Relaxed structures: Pnma Cr3C(011) on R-3c LaAlO3(11-20)

1 cell of Cr3C(011) on 1 of LaAlO3(11-20), with [100] along [1-10-1]; the film is strained by +2.9% and −4.8% in the plane and +1.5% along its normal. The learned potential PET-MAD placed the film on the substrate, for up to three pairs of terminations. DFT then relaxed up to 6 Å on each side of the interface, with the rest of the substrate held and the rest of the film rigid, and the same atoms of each slab alone.

The interface (14 Al, 16 C, 48 Cr, 14 La and 42 O atoms), relaxed in r2SCAN+rVV10:
134
Lattice="5.3394 0 0 -0.0204 7.5582 0 0 0 46.08" pbc="T T F"
O 3.661 0.018 6.524
O 1.663 3.761 6.52
O -0.013 5.671 7.427
La 2.653 5.672 7.447
La 2.662 1.891 7.488
O -0.005 1.888 7.552
Al 0.2 3.797 7.614
Al 5.107 7.542 7.615
O 3.891 3.825 8.624
O 1.415 7.513 8.633
O 1.177 3.83 9.123
O 4.129 7.504 9.124
O 2.667 1.89 10.107
Al 2.667 0.007 10.211
La -0.005 1.89 10.214
Al 2.662 3.771 10.21
La -0.015 5.671 10.235
O 2.654 5.668 10.302
O 1.22 0.08 11.427
O 4.11 3.7 11.425
O 3.873 0.086 11.693
O 1.455 3.691 11.693
O -0.015 5.669 12.738
Al 0 0 12.888
La 2.665 1.89 12.888
Al -0.01 3.779 12.888
La 2.654 5.669 12.888
O -0.005 1.89 13.039
O 3.919 3.885 14.151
O 1.39 7.452 14.151
O 1.249 3.885 14.301
O 4.06 7.452 14.301
O 2.665 1.89 15.413
Al 2.67 0 15.563
La -0.005 1.89 15.563
Al 2.659 3.779 15.563
La -0.015 5.669 15.563
O 2.654 5.669 15.714
O 1.26 0.106 16.826
O 4.07 3.673 16.826
O 3.929 0.106 16.976
O 1.4 3.673 16.976
O -0.015 5.669 18.088
Al 0 0 18.238
La 2.665 1.89 18.238
Al -0.01 3.779 18.238
La 2.654 5.669 18.238
O -0.005 1.89 18.389
O 3.895 3.857 19.471
O 1.415 7.479 19.47
O 1.224 3.856 19.684
O 4.085 7.484 19.684
O 2.668 1.891 20.823
La 5.328 1.906 20.905
Al 2.671 3.791 20.913
La -0.01 5.684 20.917
Al 2.639 7.543 20.914
O 2.652 5.67 20.971
O 1.197 0.048 22.113
O 4.129 3.761 22.12
O 3.888 0.029 22.414
O 1.443 3.752 22.412
O 5.289 5.692 23.525
Al 0.023 0.051 23.582
La 2.618 1.788 23.578
O 0.034 1.913 23.576
Al 5.31 3.814 23.585
La 2.702 5.557 23.581
O 3.648 3.654 24.739
O 1.671 7.429 24.732
Cr 4.864 2.288 25.612
Cr 0.452 6.066 25.597
C 4.593 0.218 25.728
C 0.753 4.002 25.709
Cr 2.377 2.872 26.262
Cr 2.947 6.655 26.262
Cr 1.209 0.684 26.531
Cr 4.13 4.469 26.531
Cr 3.891 1.251 27.328
Cr 1.44 5.035 27.31
Cr 0.401 2.971 27.69
Cr 4.925 6.747 27.689
C 2 1.733 28.091
C 3.327 5.514 28.088
Cr 3.043 3.446 28.437
Cr 2.273 7.223 28.438
Cr 0.407 0.973 29.194
Cr 4.924 4.753 29.191
C 4.673 2.651 29.456
C 0.647 6.432 29.46
Cr 3.086 1.432 29.861
Cr 2.24 5.21 29.856
Cr 1.192 3.156 30.317
Cr 4.128 6.934 30.318
Cr 3.855 3.694 31.018
Cr 1.461 7.473 31.019
Cr 4.933 1.621 31.481
Cr 0.396 5.4 31.482
C 3.335 0.42 31.868
C 1.999 4.198 31.869
Cr 2.269 2.091 32.16
Cr 3.055 5.873 32.158
Cr 0.391 3.413 32.919
Cr 4.929 7.194 32.919
C 0.664 1.306 33.214
C 4.666 5.085 33.213
Cr 2.265 0.108 33.598
Cr 3.071 3.886 33.599
Cr 4.147 1.811 34.064
Cr 1.183 5.591 34.061
Cr 1.499 2.345 34.74
Cr 3.824 6.125 34.738
Cr 0.397 0.299 35.243
Cr 4.94 4.078 35.245
C 3.328 2.86 35.581
C 1.995 6.639 35.581
Cr 3.046 0.765 35.947
Cr 2.287 4.543 35.948
Cr 4.959 2.11 36.641
Cr 0.367 5.886 36.64
C 4.704 0.015 37.021
C 0.634 3.796 37.025
Cr 2.272 2.583 37.339
Cr 3.053 6.358 37.339
Cr 1.196 0.474 37.939
Cr 4.142 4.254 37.952
Cr 3.864 1.095 38.511
Cr 1.466 4.874 38.515
Cr 0.457 2.704 38.929
Cr 4.864 6.496 38.933
C 2.12 1.687 39.256
C 3.21 5.472 39.259
Cr 3.097 3.359 39.565
Cr 2.211 7.135 39.562

The slab of R-3c LaAlO3(11-20) alone (14 Al, 14 La and 42 O atoms), relaxed in r2SCAN+rVV10:
70
Lattice="5.3394 0 0 -0.0204 7.5582 0 0 0 32" pbc="T T F"
O 3.661 0.018 6.962
O 1.663 3.761 6.958
La 2.662 1.891 7.926
O -0.013 5.671 7.865
La 2.653 5.672 7.885
O -0.005 1.888 7.989
Al 0.2 3.797 8.051
Al 5.107 7.542 8.053
O 3.891 3.825 9.062
O 1.415 7.513 9.07
O 1.177 3.83 9.561
O 4.129 7.504 9.562
O 2.667 1.89 10.545
Al 2.667 0.007 10.649
Al 2.662 3.771 10.648
La -0.005 1.89 10.652
La -0.015 5.671 10.672
O 2.654 5.668 10.74
O 1.22 0.08 11.865
O 4.11 3.7 11.863
O 3.873 0.086 12.13
O 1.455 3.691 12.131
O -0.015 5.669 13.176
Al 0 0 13.326
La 2.665 1.89 13.326
Al -0.01 3.779 13.326
La 2.654 5.669 13.326
O -0.005 1.89 13.476
O 3.919 3.885 14.588
O 1.39 7.452 14.588
O 1.249 3.885 14.739
O 4.06 7.452 14.739
O 2.665 1.89 15.85
Al 2.67 0 16.001
La -0.005 1.89 16.001
Al 2.659 3.779 16.001
La -0.015 5.669 16.001
O 2.654 5.669 16.151
O 1.26 0.106 17.263
O 4.07 3.673 17.263
O 3.929 0.106 17.413
O 1.4 3.673 17.413
O -0.015 5.669 18.525
Al 0 0 18.676
La 2.665 1.89 18.676
Al -0.01 3.779 18.676
La 2.654 5.669 18.676
O -0.005 1.89 18.826
O 3.86 3.866 19.875
O 1.449 7.471 19.875
O 1.204 3.858 20.154
O 4.104 7.48 20.154
La -0.005 1.89 21.34
O 2.665 1.89 21.28
Al 2.66 3.789 21.362
La -0.015 5.669 21.362
Al 2.648 7.549 21.361
O 2.654 5.669 21.475
O 1.183 0.05 22.448
O 4.146 3.73 22.448
O 3.897 0.042 22.958
O 1.432 3.737 22.958
Al 0.211 0.017 23.958
Al 5.117 3.763 23.958
O -0.015 5.669 24.02
O -0.005 1.89 24.131
La 2.664 1.89 24.136
La 2.654 5.669 24.101
O 3.664 3.796 25.05
O 1.644 7.542 25.05

The strained slab of Pnma Cr3C(011) alone (16 C and 48 Cr atoms), relaxed in r2SCAN+rVV10:
64
Lattice="5.3394 0 0 -0.0204 7.5582 0 0 0 28" pbc="T T F"
Cr 4.919 2.244 6.958
Cr 0.402 6.024 6.96
C 4.805 0.156 7.267
C 0.535 3.932 7.267
Cr 2.187 2.904 7.625
Cr 3.136 6.683 7.627
Cr 1.217 0.768 8.026
Cr 4.122 4.547 8.029
Cr 1.425 5.159 8.649
Cr 3.91 1.381 8.651
Cr 0.399 3.035 9.205
Cr 4.929 6.813 9.204
C 2.041 1.808 9.54
C 3.291 5.588 9.541
Cr 3.052 3.498 9.894
Cr 2.27 7.277 9.893
Cr 0.407 1.033 10.631
Cr 4.929 4.812 10.631
C 4.678 2.716 10.954
C 0.648 6.496 10.954
Cr 3.084 1.489 11.317
Cr 2.247 5.269 11.317
Cr 1.204 3.216 11.777
Cr 4.12 6.994 11.777
Cr 3.857 3.756 12.478
Cr 1.463 7.535 12.479
Cr 4.935 1.682 12.941
Cr 0.398 5.462 12.942
C 3.337 0.482 13.328
C 2.001 4.26 13.329
Cr 2.271 2.152 13.62
Cr 3.057 5.934 13.618
Cr 0.393 3.474 14.379
Cr 4.931 7.255 14.379
C 0.666 1.368 14.674
C 4.668 5.146 14.673
Cr 2.267 0.169 15.058
Cr 3.073 3.947 15.06
Cr 4.149 1.873 15.524
Cr 1.185 5.652 15.521
Cr 1.501 2.407 16.201
Cr 3.826 6.186 16.198
Cr 0.399 0.36 16.703
Cr 4.942 4.139 16.706
C 3.33 2.921 17.041
C 1.997 6.7 17.041
Cr 3.048 0.826 17.407
Cr 2.289 4.604 17.408
Cr 4.961 2.171 18.101
Cr 0.369 5.948 18.1
C 4.706 0.077 18.481
C 0.636 3.857 18.485
Cr 2.273 2.644 18.799
Cr 3.055 6.419 18.799
Cr 1.198 0.536 19.399
Cr 4.144 4.316 19.412
Cr 3.866 1.157 19.971
Cr 1.468 4.935 19.975
Cr 0.459 2.765 20.389
Cr 4.866 6.558 20.393
C 2.122 1.748 20.716
C 3.212 5.534 20.719
Cr 3.099 3.421 21.025
Cr 2.213 7.196 21.023

The interface (14 Al, 16 C, 48 Cr, 14 La and 42 O atoms), relaxed in r2SCAN+rVV10:
134
Lattice="5.3394 0 0 -0.0204 7.5582 0 0 0 46.08" pbc="T T F"
O 1.689 0.021 6.509
O 3.636 3.759 6.511
O -0.015 5.668 7.404
La 2.654 5.67 7.45
O -0.003 1.89 7.537
La 2.665 1.893 7.494
Al 5.11 3.799 7.599
Al 0.199 7.539 7.598
O 1.404 3.832 8.663
O 3.905 7.505 8.659
O 4.12 3.844 9.088
O 1.188 7.489 9.086
O 2.665 1.889 10.096
Al 2.655 0.007 10.213
La 5.334 1.892 10.218
Al 2.674 3.772 10.214
La 5.323 5.67 10.232
O 2.656 5.67 10.319
O 4.045 0.082 11.507
O 1.286 3.697 11.509
O 1.388 0.105 11.617
O 3.943 3.671 11.615
O -0.015 5.669 12.741
Al 0 0 12.891
La 2.665 1.89 12.891
Al -0.01 3.779 12.891
La 2.654 5.669 12.891
O -0.005 1.89 13.042
O 3.919 3.885 14.153
O 1.39 7.452 14.153
O 1.249 3.885 14.304
O 4.06 7.452 14.304
O 2.665 1.89 15.416
Al 2.67 0 15.566
La -0.005 1.89 15.566
Al 2.659 3.779 15.566
La -0.015 5.669 15.566
O 2.654 5.669 15.717
O 1.26 0.106 16.828
O 4.07 3.673 16.828
O 3.929 0.106 16.979
O 1.4 3.673 16.979
O -0.015 5.669 18.09
Al 0 0 18.241
La 2.665 1.89 18.241
Al -0.01 3.779 18.241
La 2.654 5.669 18.241
O -0.005 1.89 18.391
O 1.323 3.869 19.57
O 3.998 3.86 19.592
O 1.311 7.484 19.592
O 3.984 7.465 19.568
O 2.668 1.892 20.818
La 0 1.906 20.912
Al 2.629 3.791 20.916
La 5.321 5.684 20.916
Al 2.679 7.544 20.917
O 2.649 5.671 20.982
O 4.11 0.048 22.164
O 1.222 3.748 22.17
O 1.416 0.043 22.373
O 3.91 3.759 22.373
O 0.028 5.697 23.528
Al 5.31 0.056 23.59
La 2.709 1.79 23.583
O 5.285 1.919 23.587
Al 0.016 3.817 23.593
La 2.614 5.56 23.576
O 1.687 3.656 24.759
O 3.621 7.427 24.755
Cr 0.465 2.29 25.62
Cr 4.858 6.069 25.603
C 0.752 0.222 25.725
C 4.573 4.005 25.713
Cr 2.951 2.877 26.273
Cr 2.356 6.654 26.268
Cr 4.131 0.683 26.542
Cr 1.191 4.473 26.537
Cr 1.448 1.251 27.329
Cr 3.874 5.038 27.315
Cr 4.928 2.972 27.698
Cr 0.383 6.75 27.699
C 3.333 1.736 28.1
C 1.986 5.514 28.097
Cr 2.281 3.448 28.447
Cr 3.028 7.226 28.449
Cr 4.931 0.977 29.201
Cr 0.39 4.757 29.199
C 0.654 2.657 29.467
C 4.66 6.435 29.471
Cr 2.246 1.437 29.868
Cr 3.072 5.215 29.866
Cr 4.134 3.16 30.328
Cr 1.177 6.94 30.329
Cr 1.466 3.699 31.028
Cr 3.84 7.479 31.028
Cr 0.401 1.626 31.491
Cr 4.918 5.405 31.49
C 2.004 0.424 31.879
C 3.32 4.205 31.878
Cr 3.06 2.099 32.168
Cr 2.254 5.875 32.169
Cr 4.934 3.42 32.929
Cr 0.376 7.197 32.929
C 4.671 1.311 33.222
C 0.649 5.09 33.223
Cr 3.076 0.112 33.609
Cr 2.25 3.892 33.608
Cr 1.188 1.817 34.07
Cr 4.132 5.595 34.073
Cr 3.829 2.351 34.748
Cr 1.484 6.13 34.75
Cr 4.945 0.304 35.255
Cr 0.382 4.083 35.252
C 2 2.865 35.591
C 3.313 6.644 35.591
Cr 2.292 0.768 35.957
Cr 3.031 4.549 35.956
Cr 0.372 2.112 36.649
Cr 4.944 5.894 36.65
C 0.639 0.022 37.035
C 4.689 3.799 37.03
Cr 3.058 2.584 37.349
Cr 2.256 6.367 37.348
Cr 1.181 4.258 37.948
Cr 4.147 0.48 37.961
Cr 1.471 1.099 38.525
Cr 3.849 4.879 38.52
Cr 4.869 2.722 38.943
Cr 0.441 6.488 38.938
C 3.216 1.698 39.269
C 2.105 5.471 39.266
Cr 2.216 3.361 39.572
Cr 3.082 7.143 39.574

The slab of R-3c LaAlO3(11-20) alone (14 Al, 14 La and 42 O atoms), relaxed in r2SCAN+rVV10:
70
Lattice="5.3394 0 0 -0.0204 7.5582 0 0 0 32" pbc="T T F"
O 1.689 0.021 6.943
O 3.636 3.759 6.945
O -0.015 5.668 7.839
La 2.665 1.893 7.929
La 2.654 5.67 7.884
O -0.003 1.89 7.971
Al 5.11 3.799 8.033
Al 0.199 7.539 8.033
O 1.404 3.832 9.098
O 3.905 7.505 9.093
O 4.12 3.844 9.522
O 1.188 7.489 9.521
O 2.665 1.889 10.531
Al 2.655 0.007 10.647
Al 2.674 3.772 10.649
La 5.334 1.892 10.653
La 5.323 5.67 10.667
O 2.656 5.67 10.753
O 4.045 0.082 11.941
O 1.286 3.697 11.944
O 3.943 3.671 12.05
O 1.388 0.105 12.051
O -0.015 5.669 13.175
Al 0 0 13.326
La 2.665 1.89 13.326
Al -0.01 3.779 13.326
La 2.654 5.669 13.326
O -0.005 1.89 13.476
O 3.919 3.885 14.588
O 1.39 7.452 14.588
O 1.249 3.885 14.738
O 4.06 7.452 14.738
O 2.665 1.89 15.85
Al 2.67 0 16
La -0.005 1.89 16
Al 2.659 3.779 16
La -0.015 5.669 16
O 2.654 5.669 16.151
O 1.26 0.106 17.263
O 4.07 3.673 17.263
O 3.929 0.106 17.413
O 1.4 3.673 17.413
O -0.015 5.669 18.525
Al 0 0 18.675
La 2.665 1.89 18.675
Al -0.01 3.779 18.675
La 2.654 5.669 18.675
O -0.005 1.89 18.826
O 1.376 3.887 19.957
O 3.933 7.45 19.957
O 4.037 3.862 20.074
O 1.272 7.476 20.074
La -0.005 1.89 21.343
O 2.666 1.89 21.263
Al 2.64 3.789 21.361
La -0.015 5.669 21.361
Al 2.669 7.549 21.361
O 2.654 5.669 21.49
O 4.137 0.065 22.486
O 1.193 3.714 22.486
O 1.42 0.052 22.928
O 3.91 3.729 22.928
Al 5.12 0.021 23.977
Al 0.21 3.759 23.976
O -0.015 5.669 24.032
La 2.665 1.89 24.137
La 2.655 5.669 24.097
O -0.005 1.89 24.16
O 1.67 3.799 25.065
O 3.639 7.538 25.065

The interface (14 Al, 16 C, 48 Cr, 14 La and 42 O atoms), relaxed in r2SCAN+rVV10:
134
Lattice="5.3394 0 0 -0.0204 7.5582 0 0 0 48" pbc="T T F"
O 1.657 0.021 7.39
O 1.631 3.772 7.434
O 5.159 5.679 8.237
La 2.603 1.896 8.377
O 5.227 1.883 8.404
La 2.596 5.682 8.358
Al 0.139 3.81 8.504
Al 0.149 7.535 8.482
O 3.912 3.824 9.586
O 3.961 7.517 9.665
O 1.243 7.45 9.907
O 1.189 3.871 9.975
O 2.647 1.891 10.978
Al 2.665 0.006 11.102
La 5.32 1.877 11.105
Al 2.667 3.773 11.101
La 5.282 5.689 11.129
O 2.71 5.666 11.221
O 4.091 3.672 12.344
O 3.996 0.099 12.449
O 1.333 0.093 12.455
O 1.436 3.693 12.564
O -0.015 5.669 13.629
Al 0 0 13.779
La 2.665 1.89 13.779
Al -0.01 3.779 13.779
La 2.654 5.669 13.779
O -0.005 1.89 13.93
O 3.919 3.885 15.041
O 1.39 7.452 15.041
O 1.249 3.885 15.192
O 4.06 7.452 15.192
O 2.665 1.89 16.304
Al 2.67 0 16.454
La -0.005 1.89 16.454
Al 2.659 3.779 16.454
La -0.015 5.669 16.454
O 2.654 5.669 16.605
O 1.26 0.106 17.716
O 4.07 3.673 17.716
O 3.929 0.106 17.867
O 1.4 3.673 17.867
O -0.015 5.669 18.978
Al 0 0 19.129
La 2.665 1.89 19.129
Al -0.01 3.779 19.129
La 2.654 5.669 19.129
O -0.005 1.89 19.279
O 1.411 7.438 20.358
O 1.299 3.9 20.487
O 3.98 3.866 20.473
O 4.081 7.471 20.579
O 2.65 1.892 21.597
La -0.012 5.65 21.742
Al 2.652 0.043 21.811
La 5.294 1.915 21.809
Al 2.629 3.739 21.839
O 2.69 5.666 21.915
O 1.172 0.076 22.963
O 1.241 3.673 23.094
O 3.831 0.181 23.345
O 3.905 3.62 23.298
O 5.202 5.677 24.265
Al 0.002 7.534 24.349
La 2.621 5.713 24.362
Al 0.041 3.814 24.46
O 5.273 1.877 24.821
La 2.712 1.946 24.987
O 1.335 7.516 25.618
O 1.454 3.973 25.689
Cr 0.055 1.045 26.822
Cr 2.774 4.69 27.097
Cr 2.018 7 27.313
Cr 0.768 3.267 27.369
C 3.493 0.929 27.545
C 4.696 4.693 27.743
Cr 4.289 6.637 27.837
Cr 3.807 2.894 27.921
Cr 1.826 1.572 28.534
Cr 0.976 5.392 28.652
C 0.693 7.466 28.829
C 2.077 3.685 28.907
Cr 4.492 1.093 29.334
Cr 3.625 4.913 29.483
Cr 0.211 3.186 29.823
Cr 2.562 6.997 29.831
Cr 2.862 2.643 30.464
Cr 5.214 6.493 30.463
Cr 1.012 0.968 30.963
Cr 1.758 4.744 30.969
C 4.721 2.18 31.354
C 3.378 5.97 31.384
Cr 3.677 0.511 31.662
Cr 4.445 4.281 31.663
Cr 0.992 2.983 32.412
Cr 1.773 6.76 32.412
C 2.057 1.311 32.706
C 0.719 5.09 32.707
Cr 3.652 2.51 33.093
Cr 4.458 6.288 33.091
Cr 0.2 0.805 33.554
Cr 2.576 4.585 33.557
Cr 2.874 0.304 34.26
Cr 5.247 4.083 34.26
Cr 1.796 2.378 34.722
Cr 0.973 6.156 34.723
C 3.393 3.578 35.11
C 4.71 7.358 35.111
Cr 4.46 1.908 35.401
Cr 3.653 5.684 35.4
Cr 1.02 0.577 36.106
Cr 1.762 4.355 36.107
C 0.727 2.668 36.479
C 2.043 6.448 36.479
Cr 3.683 0.1 36.854
Cr 4.442 3.88 36.852
Cr 2.553 2.165 37.348
Cr 0.22 5.943 37.347
Cr 5.221 1.617 38.011
Cr 2.893 5.396 38.013
Cr 0.983 3.737 38.392
Cr 1.778 7.521 38.389
C 3.36 1.188 38.961
C 4.76 4.97 38.959
Cr 3.668 3.255 39.22
Cr 4.444 7.036 39.221
Cr 1.693 2.048 39.936
Cr 1.086 5.832 39.933
C 0.719 0.286 40.105
C 2.073 4.07 40.097
Cr 4.612 1.593 40.528
Cr 3.511 5.374 40.529
Cr 0.113 3.753 40.64
Cr 2.659 7.531 40.642

The slab of R-3c LaAlO3(11-20) alone (14 Al, 14 La and 42 O atoms), relaxed in r2SCAN+rVV10:
70
Lattice="5.3394 0 0 -0.0204 7.5582 0 0 0 32" pbc="T T F"
O 1.657 0.021 6.936
O 1.631 3.772 6.98
O 5.159 5.679 7.782
La 2.603 1.896 7.923
O 5.227 1.883 7.949
La 2.596 5.682 7.904
Al 0.139 3.81 8.049
Al 0.149 7.535 8.027
O 3.912 3.824 9.132
O 3.961 7.517 9.21
O 1.189 3.871 9.521
O 1.243 7.45 9.452
O 2.647 1.891 10.523
Al 2.665 0.006 10.647
Al 2.667 3.773 10.646
La 5.32 1.877 10.65
La 5.282 5.689 10.675
O 2.71 5.666 10.766
O 4.091 3.672 11.89
O 1.333 0.093 12.001
O 3.996 0.099 11.995
O 1.436 3.693 12.11
O -0.015 5.669 13.174
Al 0 0 13.325
La 2.665 1.89 13.325
Al -0.01 3.779 13.325
La 2.654 5.669 13.325
O -0.005 1.89 13.475
O 3.919 3.885 14.587
O 1.39 7.452 14.587
O 1.249 3.885 14.737
O 4.06 7.452 14.737
O 2.665 1.89 15.849
Al 2.67 0 16
La -0.005 1.89 16
Al 2.659 3.779 16
La -0.015 5.669 16
O 2.654 5.669 16.15
O 1.26 0.106 17.262
O 4.07 3.673 17.262
O 3.929 0.106 17.412
O 1.4 3.673 17.412
O -0.015 5.669 18.524
Al 0 0 18.674
La 2.665 1.89 18.674
Al -0.01 3.779 18.674
La 2.654 5.669 18.674
O -0.005 1.89 18.825
O 1.431 7.47 19.895
O 1.325 3.878 20.006
O 3.99 3.884 20.018
O 4.088 7.448 20.124
O 2.723 1.888 21.239
La 5.294 1.905 21.335
Al 2.654 3.786 21.361
La 5.312 5.656 21.36
Al 2.658 7.552 21.362
O 2.642 5.671 21.501
O 1.196 0.098 22.484
O 1.251 3.669 22.554
O 3.967 3.734 22.814
O 3.92 0.05 22.886
Al 0.155 0.031 23.956
Al 0.166 3.753 23.978
O 5.217 5.663 24.048
La 2.618 1.899 24.132
La 2.609 5.669 24.104
O 5.176 1.898 24.22
O 1.617 7.547 25.023
O 1.639 3.803 25.07

The strained slab of Pnma Cr3C(011) alone (16 C and 48 Cr atoms), relaxed in r2SCAN+rVV10:
64
Lattice="5.3394 0 0 -0.0204 7.5582 0 0 0 26.88" pbc="T T F"
Cr 5.264 1.037 6.754
Cr 0.821 3.226 6.808
Cr 2.782 4.815 6.753
Cr 1.872 7.003 6.806
C 3.319 0.715 7.259
C 4.729 4.499 7.251
Cr 3.693 2.765 7.402
Cr 4.344 6.543 7.403
Cr 1.756 1.538 8.147
Cr 0.95 5.317 8.146
C 2.049 3.616 8.424
C 0.646 7.394 8.424
Cr 4.453 1.055 8.982
Cr 3.599 4.834 8.982
Cr 0.16 3.173 9.303
Cr 2.54 6.954 9.302
Cr 2.857 2.626 10.018
Cr 5.186 6.406 10.019
Cr 0.97 0.915 10.512
Cr 1.739 4.695 10.509
C 4.699 2.15 10.89
C 3.345 5.928 10.889
Cr 3.645 0.455 11.214
Cr 4.409 4.234 11.213
Cr 0.96 2.929 11.945
Cr 1.741 6.707 11.945
C 2.025 1.257 12.238
C 0.687 5.036 12.239
Cr 3.62 2.457 12.625
Cr 4.426 6.234 12.624
Cr 0.169 0.751 13.086
Cr 2.544 4.531 13.089
Cr 2.842 0.25 13.792
Cr 5.215 4.029 13.793
Cr 1.764 2.324 14.255
Cr 0.942 6.103 14.256
C 3.362 3.524 14.642
C 4.678 7.305 14.643
Cr 4.428 1.854 14.934
Cr 3.621 5.63 14.932
Cr 0.988 0.523 15.638
Cr 1.73 4.301 15.64
C 0.695 2.615 16.011
C 2.011 6.394 16.011
Cr 3.652 0.046 16.386
Cr 4.41 3.826 16.384
Cr 2.521 2.111 16.881
Cr 0.188 5.889 16.879
Cr 5.189 1.564 17.544
Cr 2.861 5.343 17.546
Cr 0.951 3.684 17.924
Cr 1.746 7.467 17.921
C 3.328 1.135 18.494
C 4.728 4.916 18.492
Cr 3.636 3.201 18.752
Cr 4.412 6.982 18.754
Cr 1.661 1.995 19.468
Cr 1.054 5.778 19.466
C 0.687 0.233 19.638
C 2.041 4.016 19.63
Cr 4.58 1.54 20.061
Cr 3.48 5.321 20.061
Cr 0.081 3.699 20.173
Cr 2.627 7.478 20.175
